Relaxed structures: Fe(110) on BaWO4(001) (scheelite structure)

The metal film is strained to fit the substrate, and the learned potential PET-MAD placed it. DFT then relaxed the substrate's upper half and the film's two nearest planes, with the rest of the film rigid.

The substrate's slab alone (12 Ba, 48 O and 12 W atoms), relaxed in r2SCAN+rVV10:
72
Lattice="5.6148 0 0 0 16.8443 0 0 0 29.9052" pbc="T T F"
O 4.816 1.609 5.5
O 0.796 4.017 5.501
O 4.816 7.224 5.5
O 0.796 9.631 5.501
O 4.816 12.839 5.5
O 0.796 15.246 5.501
Ba 2.811 0 6.404
Ba 2.811 5.615 6.404
Ba 2.811 11.229 6.404
W 0.002 2.81 6.517
W 0.002 8.425 6.517
W 0.002 14.04 6.517
O 1.304 1.982 7.453
O 4.321 3.636 7.463
O 1.304 7.596 7.453
O 4.321 9.251 7.463
O 1.304 13.211 7.453
O 4.321 14.866 7.463
O 4.326 0.741 8.534
O 1.295 4.875 8.536
O 4.326 6.356 8.534
O 1.295 10.49 8.536
O 4.326 11.971 8.534
O 1.295 16.105 8.536
W 0.001 0 9.524
Ba 2.808 2.807 9.549
W 0.001 5.614 9.524
Ba 2.808 8.421 9.549
W 0.001 11.229 9.524
Ba 2.808 14.036 9.549
O 0.719 1.291 10.527
O 4.896 4.324 10.527
O 0.719 6.906 10.527
O 4.896 9.938 10.527
O 0.719 12.521 10.527
O 4.896 15.553 10.527
O 3.524 1.269 11.713
O 2.091 4.349 11.711
O 3.524 6.884 11.713
O 2.091 9.963 11.711
O 3.524 12.498 11.713
O 2.091 15.578 11.711
W 2.808 0.001 12.736
Ba 0.001 2.808 12.667
W 2.808 5.615 12.736
Ba 0.001 8.423 12.667
W 2.808 11.23 12.736
Ba 0.001 14.038 12.667
O 1.513 0.76 13.712
O 4.108 4.859 13.71
O 1.513 6.375 13.712
O 4.108 10.473 13.71
O 1.513 11.99 13.712
O 4.108 16.088 13.71
O 1.518 3.65 14.749
O 1.518 9.265 14.749
O 1.518 14.879 14.749
O 4.106 1.972 14.759
O 4.106 7.587 14.759
O 4.106 13.202 14.759
W 2.809 2.813 15.693
W 2.809 8.428 15.693
W 2.809 14.042 15.693
Ba 0.003 0.002 15.827
Ba 0.003 5.617 15.827
Ba 0.003 11.232 15.827
O 2.002 1.622 16.716
O 3.608 4.01 16.714
O 2.002 7.237 16.716
O 3.608 9.625 16.714
O 2.002 12.851 16.716
O 3.608 15.239 16.714

The strained film alone (64 Fe atoms), relaxed in r2SCAN+rVV10:
64
Lattice="5.6148 0 0 0 16.8443 0 0 0 29.9052" pbc="T T F"
Fe 1.759 0.658 18.98
Fe 4.566 0.658 18.98
Fe 0.355 2.764 18.98
Fe 3.163 2.764 18.98
Fe 1.759 4.869 18.98
Fe 4.566 4.869 18.98
Fe 0.355 6.975 18.98
Fe 3.163 6.975 18.98
Fe 1.759 9.08 18.98
Fe 4.566 9.08 18.98
Fe 0.355 11.186 18.98
Fe 3.163 11.186 18.98
Fe 1.759 13.291 18.98
Fe 4.566 13.291 18.98
Fe 0.355 15.397 18.98
Fe 3.163 15.397 18.98
Fe 0.355 0.661 20.966
Fe 3.163 0.661 20.966
Fe 1.759 2.766 20.966
Fe 4.566 2.766 20.966
Fe 0.355 4.872 20.966
Fe 3.163 4.872 20.966
Fe 1.759 6.977 20.966
Fe 4.566 6.977 20.966
Fe 0.355 9.083 20.966
Fe 3.163 9.083 20.966
Fe 1.759 11.188 20.966
Fe 4.566 11.188 20.966
Fe 0.355 13.294 20.966
Fe 3.163 13.294 20.966
Fe 1.759 15.399 20.966
Fe 4.566 15.399 20.966
Fe 1.759 0.636 22.985
Fe 4.566 0.636 22.985
Fe 0.355 2.742 22.985
Fe 3.163 2.742 22.985
Fe 1.759 4.847 22.985
Fe 4.566 4.847 22.985
Fe 0.355 6.953 22.985
Fe 3.163 6.953 22.985
Fe 1.759 9.058 22.985
Fe 4.566 9.058 22.985
Fe 0.355 11.164 22.985
Fe 3.163 11.164 22.985
Fe 1.759 13.269 22.985
Fe 4.566 13.269 22.985
Fe 0.355 15.375 22.985
Fe 3.163 15.375 22.985
Fe 0.355 0.636 25.003
Fe 3.163 0.636 25.003
Fe 1.759 2.742 25.003
Fe 4.566 2.742 25.003
Fe 0.355 4.847 25.003
Fe 3.163 4.847 25.003
Fe 1.759 6.953 25.003
Fe 4.566 6.953 25.003
Fe 0.355 9.058 25.003
Fe 3.163 9.058 25.003
Fe 1.759 11.164 25.003
Fe 4.566 11.164 25.003
Fe 0.355 13.269 25.003
Fe 3.163 13.269 25.003
Fe 1.759 15.375 25.003
Fe 4.566 15.375 25.003
